Relaxed surfaces of InMg5Bi4 (P-3m1)

Miller indices refer to the conventional cell with roughly a = 4.7 Å, c = 15.0 Å. A slab's termination, or an adsorbate's site, needn't be the most stable one. Unless it was free, the lattice is the bulk crystal's, which may come from another functional.

A (0001) slab (8 Bi, 2 In and 10 Mg atoms), relaxed in r2SCAN+rVV10:
20
Lattice="4.6787 0 0 0 8.1037 0 0 0 29.5526" pbc="T T F"
In 0 0.024 7.582
Bi 0 2.729 9.033
Bi 2.339 6.711 9.117
Mg 2.339 1.376 10.109
Mg 0 5.355 10.112
Mg 0 2.647 11.987
Mg 2.339 6.792 12.097
Bi 0 5.38 13.122
Bi 2.339 1.368 13.172
Mg 0 0.011 14.762
Mg 2.339 4.041 14.791
Bi 0 2.684 16.381
Bi 2.339 6.776 16.43
Mg 0 5.364 17.456
Mg 2.339 1.405 17.565
Mg 0 2.676 19.443
Mg 2.339 6.8 19.44
Bi 0 5.445 20.436
Bi 2.339 1.323 20.52
In 2.339 4.028 21.971

A (0001) slab (4 Bi, 1 In and 5 Mg atoms), relaxed in r2SCAN+rVV10 with the first 4 atoms held:
10
Lattice="4.6787 0 0 -2.3393 4.0519 0 0 0 27.7376" pbc="T T F"
Mg 0 2.701 12.045
Bi 2.339 1.351 13.138
Mg 0 0 14.776
Bi 0 2.701 16.415
In 0 0 7.28
Bi 0 2.701 9.046
Mg 2.339 1.351 10.148
Mg 2.339 1.351 17.618
Mg 0 2.701 19.448
Bi 2.339 1.351 20.57

A (01-12) slab (12 Bi, 3 In and 15 Mg atoms), relaxed in r2SCAN+rVV10 with the first 10 atoms held:
30
Lattice="4.6787 0 0 0 17.1306 0 0 0 23.7748" pbc="T T F"
Mg 0 6.797 10.8
Mg 2.339 15.207 10.884
Bi 2.339 8.4 11.473
Bi 0 16.809 11.556
In 2.339 1.917 11.887
Mg 0 10.482 11.887
Bi 0 4.155 12.219
Bi 2.339 12.565 12.302
Mg 2.339 5.758 12.891
Mg 0 14.167 12.975
Mg 0 13.213 7.54
Mg 2.339 4.96 7.743
Bi 0 6.568 7.833
Bi 2.339 14.758 7.92
In 0 17.007 8.376
Mg 2.339 8.607 8.581
Bi 0 10.562 8.627
Bi 2.339 2.173 8.815
Mg 0 3.794 9.367
Mg 2.339 12.13 9.447
Mg 2.339 8.835 14.328
Mg 0 0.039 14.408
Bi 2.339 1.66 14.959
Bi 0 10.402 15.148
Mg 2.339 12.357 15.194
In 0 3.957 15.399
Bi 2.339 6.206 15.855
Bi 0 14.396 15.942
Mg 2.339 16.005 16.032
Mg 0 7.751 16.235

A (01-14) slab (32 Bi, 8 In and 40 Mg atoms), relaxed in r2SCAN+rVV10 with the first 20 atoms held:
80
Lattice="9.3574 0 0 0 22.1466 0 0 0 25.5052" pbc="T T F"
Bi 2.339 2.225 12.345
Bi 7.018 2.225 12.345
Mg 0 3.959 12.465
Mg 4.679 3.959 12.465
Bi 2.339 13.178 12.474
Bi 7.018 13.178 12.474
Mg 0 14.912 12.594
Mg 4.679 14.912 12.594
In 0 0 12.753
In 4.679 0 12.753
Mg 0 11.073 12.753
Mg 4.679 11.073 12.753
Mg 0 7.235 12.911
Mg 4.679 7.235 12.911
Bi 2.339 8.968 13.031
Bi 7.018 8.968 13.031
Mg 0 18.187 13.041
Mg 4.679 18.187 13.041
Bi 2.339 19.921 13.16
Bi 7.018 19.921 13.16
In 0 15.946 7.273
Bi 2.318 2.839 7.388
Bi 7.04 2.839 7.388
Bi 2.292 13.745 7.536
Bi 7.066 13.745 7.536
Mg 0 12.123 7.723
Mg 0 1.186 7.754
Mg 4.679 12.341 7.808
Mg 0 4.384 7.935
Mg 4.679 2.502 8.956
Bi 0 10.003 9.679
Bi 4.679 10.124 9.668
Mg 2.202 0.897 9.771
Mg 7.155 0.897 9.771
Mg 2.281 11.814 9.878
Mg 7.076 11.814 9.878
Bi 0 21.187 9.856
Bi 4.679 21.572 9.872
Mg 2.289 4.254 10.1
Mg 7.068 4.254 10.1
Mg 2.324 15.078 10.109
Mg 7.033 15.078 10.109
In 2.458 19.018 10.147
In 6.899 19.018 10.147
Bi 4.679 5.952 10.191
Bi 0 6.133 10.2
Mg 2.411 8.214 10.221
Mg 6.946 8.214 10.221
Bi 4.679 16.811 10.393
Bi 0 16.921 10.382
Bi 4.679 5.226 15.123
Bi 0 5.335 15.112
Mg 2.267 13.932 15.284
Mg 7.09 13.932 15.284
Bi 4.679 16.013 15.305
Bi 0 16.195 15.315
In 2.221 3.128 15.358
In 7.137 3.128 15.358
Mg 2.355 7.069 15.396
Mg 7.003 7.069 15.396
Mg 2.39 17.892 15.405
Mg 6.968 17.892 15.405
Bi 0 0.574 15.633
Bi 4.679 0.959 15.649
Mg 2.398 10.332 15.627
Mg 6.96 10.332 15.627
Mg 2.476 21.25 15.734
Mg 6.881 21.25 15.734
Bi 0 12.023 15.837
Bi 4.679 12.143 15.826
Mg 0 19.644 16.55
Mg 4.679 17.762 17.57
Mg 0 9.806 17.698
Mg 4.679 10.023 17.782
Mg 4.679 20.961 17.751
Bi 2.387 8.401 17.97
Bi 6.97 8.401 17.97
Bi 2.361 19.308 18.117
Bi 6.997 19.308 18.117
In 4.679 6.2 18.232

A (01-13) slab (16 Bi, 4 In and 20 Mg atoms), relaxed in r2SCAN+rVV10 with the first 15 atoms held:
40
Lattice="4.6787 0 0 -2.3393 19.379 0 0 0 27.6407" pbc="T T F"
Mg 2.339 4.597 11.852
Bi 0 6.295 12.218
Mg 2.339 8.419 12.243
Bi 0 10.542 12.267
Mg 2.339 12.241 12.633
Mg 2.339 15.419 13.541
Bi 2.339 2.261 13.734
In 0 0 13.82
Bi 0 17.118 13.907
Mg 0 3.96 14.099
Mg 0 7.138 15.008
Bi 2.339 8.837 15.374
Mg 0 10.96 15.398
Bi 2.339 13.084 15.422
Mg 0 14.782 15.788
Bi 0 11.854 7.442
Mg 2.339 10.259 7.453
In 2.339 14.116 7.537
Bi 2.339 3.819 8.975
Bi 2.339 7.875 8.999
Mg 0 2.228 9.185
Mg 0 5.962 9.339
Mg 0 9.56 9.538
Mg 0 12.761 10.253
Bi 2.339 14.488 10.735
In 0 16.74 10.74
Bi 2.339 19.077 10.77
Mg 2.339 1.395 10.994
Mg 0 18.025 16.647
In 2.339 2.79 16.807
Bi 0 0.385 16.86
Bi 0 4.871 16.912
Mg 2.339 6.619 17.513
Mg 2.339 9.771 18.189
Mg 2.339 13.411 18.323
Mg 2.339 17.209 18.462
Bi 0 11.54 18.552
Bi 0 15.612 18.643
Bi 2.339 7.56 20.208
Mg 0 9.134 20.193
